Relaxed surfaces of Zn2SnS4 (I-42m)

Miller indices refer to the conventional cell with roughly a = 5.5 Å, c = 10.7 Å. A slab's termination, or an adsorbate's site, needn't be the most stable one. Unless it was free, the lattice is the bulk crystal's, which may come from another functional.

A (101) slab (12 S, 3 Sn and 6 Zn atoms), relaxed in r2SCAN:
21
Lattice="5.4273 0 0 -2.7136 6.0042 0 0 0 27.7033" pbc="T T F"
S 1.303 5.439 7.089
S 1.418 1.874 8.296
Zn 0.263 3.848 8.263
Sn 5.365 0.06 8.915
S -1.405 4.215 9.726
Zn 2.684 2.354 10.226
S 4.013 0.569 10.864
S 1.269 3 11.982
Zn -0.02 1.161 12.64
S -1.314 5.388 13.194
Sn 2.697 3.551 13.852
S 4.113 1.714 14.509
Zn -0.02 5.941 15.064
S 1.269 4.103 15.721
S 1.299 0.529 16.839
Zn 2.684 4.749 17.477
S 4.022 2.888 17.977
Sn 2.651 1.038 18.789
Zn 0.263 3.255 19.44
S 1.418 5.229 19.407
S 1.303 1.663 20.615

A (100) slab (16 S, 4 Sn and 8 Zn atoms), relaxed in r2SCAN:
28
Lattice="5.4273 0 0 0 10.7119 0 0 0 25.26" pbc="T T F"
S 1.346 3.889 7.087
S 4.081 6.823 7.087
Sn 2.714 5.356 8.315
Zn 0.298 3.089 8.88
Zn 5.129 7.622 8.88
S 1.416 1.31 9.836
S 4.011 9.402 9.836
S 4.035 4.076 9.977
S 1.392 6.636 9.977
Sn 0 0 11.3
Zn 2.729 2.657 11.26
Zn 2.698 8.055 11.26
S 1.294 4.003 12.559
S 4.133 6.709 12.559
S 4.008 1.353 12.701
S 1.42 9.359 12.701
Zn 0.016 2.699 14
Sn 2.714 5.356 13.96
Zn 5.412 8.013 14
S 1.322 1.28 15.283
S 4.105 9.432 15.283
S 4.13 4.046 15.424
S 1.298 6.666 15.424
Zn 3.012 2.267 16.381
Zn 2.416 8.445 16.381
Sn 0 0 16.945
S 4.06 1.467 18.173
S 1.368 9.245 18.173
